Relaxed crystal structures

Sr2FeN2 (C2/m), relaxed in r2SCAN:
{"group": "C2/m", "cell": {"a": 11.422, "b": 5.312, "c": 7.218, "beta": 123.26}, "sites": [["Sr", "4i", 0.0478, 0, 0.279], ["Sr", "4i", 0.3189, 0, 0.9066], ["Fe", "4i", 0.3738, 0, 0.3742], ["N", "4i", 0.1924, 0, 0.1182], ["N", "4i", 0.4808, 0, 0.6853]]}
